Relaxed surfaces of Sc3S2Te2 (R-3m)

Miller indices refer to the conventional cell with roughly a = 3.8 Å, c = 38.2 Å. A slab's termination, or an adsorbate's site, needn't be the most stable one. Unless it was free, the lattice is the bulk crystal's, which may come from another functional.

A (0001) slab (2 S, 3 Sc and 2 Te atoms), relaxed in r2SCAN+rVV10:
7
Lattice="3.8251 0 0 -1.9125 3.3126 0 0 0 24.4329" pbc="T T F"
Te 0 0 7.448
Sc 0 2.208 9.173
S 1.913 1.104 10.751
Sc 0 0 12.216
S 0 2.208 13.682
Sc 1.913 1.104 15.26
Te 0 0 16.985

A (10-11) slab (8 S, 12 Sc and 8 Te atoms), relaxed in r2SCAN+rVV10:
28
Lattice="3.8251 0 0 -1.9125 12.8678 0 0 0 30.5839" pbc="T T F"
Te 0 9.423 6.423
Sc 1.913 10.061 8.266
S 0 11.548 9.587
Te 1.913 8.188 10.41
Sc 1.913 12.849 10.748
S 1.913 1.585 11.411
Sc 0 9.824 11.646
Sc 0 3.053 12.435
S 1.913 11.498 12.805
Te 1.913 5.026 12.991
Sc 1.913 0.283 13.741
Te 0 8.338 14.051
S 0 1.88 14.644
Sc 1.913 10.125 15.073
Sc 1.913 3.595 15.511
S 0 11.84 15.94
Te 0 5.383 16.533
Sc 0 0.57 16.842
Te 1.913 8.695 17.593
S 1.913 2.222 17.779
Sc 0 10.667 18.149
Sc 0 3.896 18.938
S 1.913 12.135 19.173
Sc 1.913 0.871 19.836
Te 1.913 5.533 20.174
S 0 2.172 20.997
Sc 1.913 3.66 22.318
Te 0 4.298 24.161

A (10-17) slab (8 S, 12 Sc and 8 Te atoms), relaxed in r2SCAN+rVV10 with the first 7 atoms held:
28
Lattice="3.8251 0 0 -1.9125 14.9701 0 0 0 26.0582" pbc="T T F"
Te 0 12.599 12.748
Sc 1.913 14.645 12.803
S 1.913 1.596 12.934
Sc 0 3.421 13.124
S 1.913 5.245 13.313
Sc 0 7.166 13.444
Te 1.913 9.213 13.5
S 1.913 1.767 7.598
Te 1.913 5.562 7.596
Sc 0 0.109 7.889
Sc 0 3.548 8.003
Te 1.913 12.28 8.03
Sc 0 13.196 9.99
S 0 0.011 10.333
Sc 1.913 1.754 10.294
S 0 3.595 10.538
Sc 1.913 5.503 10.5
Te 0 7.518 10.577
Te 1.913 14.221 15.639
Sc 1.913 1.267 15.705
S 0 3.254 15.729
Sc 1.913 5.162 15.991
S 0 6.89 16.023
Sc 1.913 8.871 16.297
Te 0 10.59 17.247
Sc 0 3.24 18.33
S 1.913 4.9 18.41
Te 1.913 1.161 18.581

A (1 0 -1 10) slab (10 S, 15 Sc and 10 Te atoms), relaxed in r2SCAN+rVV10 with the first 7 atoms held:
35
Lattice="3.8251 0 0 0 16.92 0 0 0 26.1411" pbc="T T F"
Te 0 7.935 12.47
Sc 1.913 5.908 12.759
S 0 3.992 12.951
Sc 1.913 2.162 13.071
S 0 0.331 13.19
Sc 1.913 15.336 13.383
Te 0 13.308 13.671
Te 0 9.443 7.203
Te 0 3.463 7.311
Sc 1.913 1.532 7.992
S 0 16.658 7.955
Sc 1.913 11.189 8.11
S 0 13.199 8.177
Sc 1.913 14.959 8.332
Te 1.913 5.802 9.904
Sc 0 3.792 10.208
S 1.913 1.884 10.488
Sc 0 0.041 10.592
S 1.913 15.096 10.789
Te 1.913 11.028 10.924
Sc 0 13.076 10.871
Te 1.913 10.216 15.217
Sc 0 8.167 15.27
S 1.913 6.147 15.352
Sc 0 4.282 15.549
S 1.913 2.439 15.653
Sc 0 0.531 15.933
Te 1.913 15.442 16.237
Sc 1.913 6.285 17.809
S 0 8.045 17.964
Sc 1.913 10.055 18.031
Sc 1.913 2.792 18.149
S 0 4.586 18.186
Te 0 0.86 18.831
Te 0 11.8 18.938

A (10-14) slab (8 S, 12 Sc and 8 Te atoms), relaxed in r2SCAN+rVV10 with the first 12 atoms held:
28
Lattice="3.8251 0 0 0 13.5599 0 0 0 26.8609" pbc="T T F"
S 0 2.823 11.149
Sc 1.913 4.675 11.679
Te 1.913 10.132 12.135
Te 0 6.664 12.161
Sc 0 12.122 12.617
S 1.913 0.414 13.147
Sc 0 2.158 13.714
S 1.913 3.902 14.281
Sc 0 5.754 14.811
Te 1.913 7.743 15.293
Te 0 11.211 15.266
Sc 1.913 13.201 15.749
Te 0 10.807 7.433
Sc 0 0.013 7.89
S 1.913 1.706 7.945
Sc 0 3.385 8.704
Te 1.913 5.432 8.828
Sc 1.913 11.286 9.547
S 0 12.949 10.256
Sc 1.913 1.092 10.58
S 0 1.499 16.23
Sc 1.913 3.283 16.9
S 0 4.961 17.29
Sc 1.913 6.833 17.956
Te 1.913 12.366 18.517
Sc 0 0.885 18.769
S 1.913 2.498 19.199
Te 0 8.322 19.248

A (10-17) slab (8 S, 12 Sc and 8 Te atoms), relaxed in r2SCAN+rVV10 with the first 14 atoms held:
28
Lattice="3.8251 0 0 -1.9125 14.9701 0 0 0 24.1625" pbc="T T F"
Te 1.913 0.626 10.287
Sc 0 2.673 10.342
S 1.913 4.594 10.473
Sc 0 6.418 10.663
S 1.913 8.243 10.852
Sc 0 10.164 10.983
Te 1.913 12.211 11.039
Te 0 2.336 13.124
Sc 1.913 4.383 13.179
S 0 6.304 13.31
Sc 1.913 8.129 13.5
S 0 9.953 13.689
Sc 1.913 11.874 13.82
Te 0 13.921 13.876
Te 1.913 14.355 6.454
Sc 1.913 1.049 7.488
S 0 3.084 7.675
Sc 1.913 4.816 8.04
S 0 6.582 7.989
Te 0 10.402 8.061
Sc 1.913 8.379 8.35
Sc 0 6.168 15.812
Te 1.913 4.145 16.101
Sc 0 9.731 16.122
S 1.913 7.965 16.173
S 1.913 11.463 16.487
Sc 0 13.498 16.675
Te 0 0.192 17.709
